Relaxed structures: Zn0.125Cd0.875Te/MgSe0.125Te0.875 on Zn0.25Cd0.75Te(001)

Each layer is strained to the substrate's lattice, and an alloy is one quasirandom cell.

Bulk MgSe0.125Te0.875, strained in its (001) plane (16 Mg, 2 Se and 14 Te atoms), relaxed in r2SCAN+rVV10:
32
Lattice="9.0764 0 0 0 9.0764 0 0 0 12.6696" pbc="T T T"
Mg 0.002 4.53 0.815
Mg 4.518 4.534 0.78
Mg 0.14 0.026 0.935
Mg 4.423 9.07 0.926
Se 2.293 0.029 2.435
Te 6.805 0.018 2.393
Te 2.277 4.511 2.427
Te 6.783 4.515 2.401
Mg 2.27 6.918 3.868
Mg 2.381 2.164 3.978
Mg 6.693 2.262 4.039
Mg 6.806 6.81 3.972
Te 0.015 2.246 5.493
Se 4.521 2.256 5.497
Te 0.027 6.826 5.519
Te 4.51 6.815 5.518
Mg 4.541 0.115 6.988
Mg 4.532 4.421 6.99
Mg -0.001 0.009 7.145
Mg 0.001 4.527 7.093
Te 2.311 0.01 8.665
Te 6.767 0.015 8.675
Te 2.296 4.523 8.661
Te 6.777 4.53 8.682
Mg 2.278 2.268 10.277
Mg 6.807 2.259 10.316
Mg 2.273 6.805 10.264
Mg 6.796 6.83 10.31
Te 0.023 2.241 11.906
Te 4.522 2.225 11.915
Te 0.019 6.846 11.919
Te 4.513 6.84 11.913

A superlattice of the two layers (20 Cd, 24 Mg, 4 Se, 44 Te and 4 Zn atoms), relaxed in r2SCAN:
96
Lattice="9.0764 0 0 0 9.0764 0 0 0 38.6459" pbc="T T T"
Cd 4.547 4.431 0.7
Zn 9.053 0.046 0.829
Cd 4.566 0.097 0.756
Cd 9.07 4.507 0.758
Te 2.188 0.027 2.306
Te 6.89 0.119 2.396
Te 6.789 4.412 2.437
Te 2.291 4.516 2.38
Cd 2.263 2.247 4.044
Zn 6.828 2.255 4.006
Cd 2.274 6.833 3.983
Cd 6.804 6.817 3.964
Te 4.655 2.259 5.573
Te 8.969 2.272 5.591
Te 9.073 6.802 5.647
Te 4.542 6.808 5.657
Cd 4.556 0.022 7.305
Cd 9.058 0.016 7.297
Cd 4.557 4.508 7.315
Cd 9.06 4.519 7.31
Te 2.264 0.006 8.966
Te 2.259 4.535 8.993
Te 6.818 4.541 9.021
Te 6.811 9.074 8.994
Cd 2.239 2.258 10.674
Cd 6.834 2.255 10.679
Cd 2.236 6.823 10.688
Cd 6.83 6.822 10.691
Te 4.539 2.277 12.31
Te 4.544 6.802 12.337
Te 9.072 2.176 12.402
Te 9.059 6.913 12.43
Cd 4.567 0.015 13.995
Zn 9.051 0.024 13.975
Cd 4.581 4.525 14.011
Cd 9.037 4.531 13.987
Te 2.159 0 15.491
Te 6.918 0.099 15.595
Te 2.263 4.547 15.608
Te 6.819 4.445 15.747
Cd 2.251 2.237 17.217
Zn 6.839 2.22 17.235
Cd 2.23 6.847 17.226
Cd 6.846 6.864 17.253
Te 4.633 2.208 18.759
Te 8.992 2.231 18.824
Te 4.521 6.859 18.877
Te 0.018 6.85 18.982
Mg 4.55 4.505 20.352
Mg 9.066 4.49 20.449
Mg 4.434 0.029 20.513
Mg 0.112 0.059 20.579
Se 2.302 0.05 22.027
Te 6.783 0.037 22.035
Te 2.305 4.483 22.004
Te 6.772 4.499 22.033
Mg 2.287 6.913 23.442
Mg 2.391 2.161 23.594
Mg 6.796 6.809 23.58
Mg 6.682 2.263 23.699
Se 4.509 2.25 25.145
Te 0.026 2.252 25.118
Te 0.04 6.819 25.111
Te 4.501 6.819 25.14
Mg 4.535 0.111 26.645
Mg 4.523 4.42 26.624
Mg 0.002 0.001 26.749
Mg 0.011 4.532 26.721
Te 2.298 0.013 28.314
Te 6.778 0.012 28.313
Te 2.295 4.523 28.306
Te 6.779 4.524 28.306
Mg 2.274 2.272 29.939
Mg 2.282 6.802 29.916
Mg 6.792 6.816 29.943
Mg 6.802 2.26 29.963
Te 0.017 2.248 31.56
Te 4.52 2.252 31.58
Te 0.017 6.832 31.558
Te 4.52 6.822 31.571
Mg 0.128 0.015 33.237
Mg 0.01 4.53 33.15
Mg 4.522 4.541 33.167
Mg 4.415 9.07 33.228
Se 2.281 0.018 34.734
Te 6.8 0.022 34.692
Te 2.258 4.525 34.799
Te 6.812 4.512 34.764
Mg 2.24 6.948 36.223
Mg 2.374 2.134 36.297
Mg 6.834 6.836 36.29
Mg 6.694 2.234 36.383
Te 0.015 2.138 37.846
Se 4.514 2.238 37.762
Te 4.528 6.826 37.814
Te 0.005 6.943 37.927
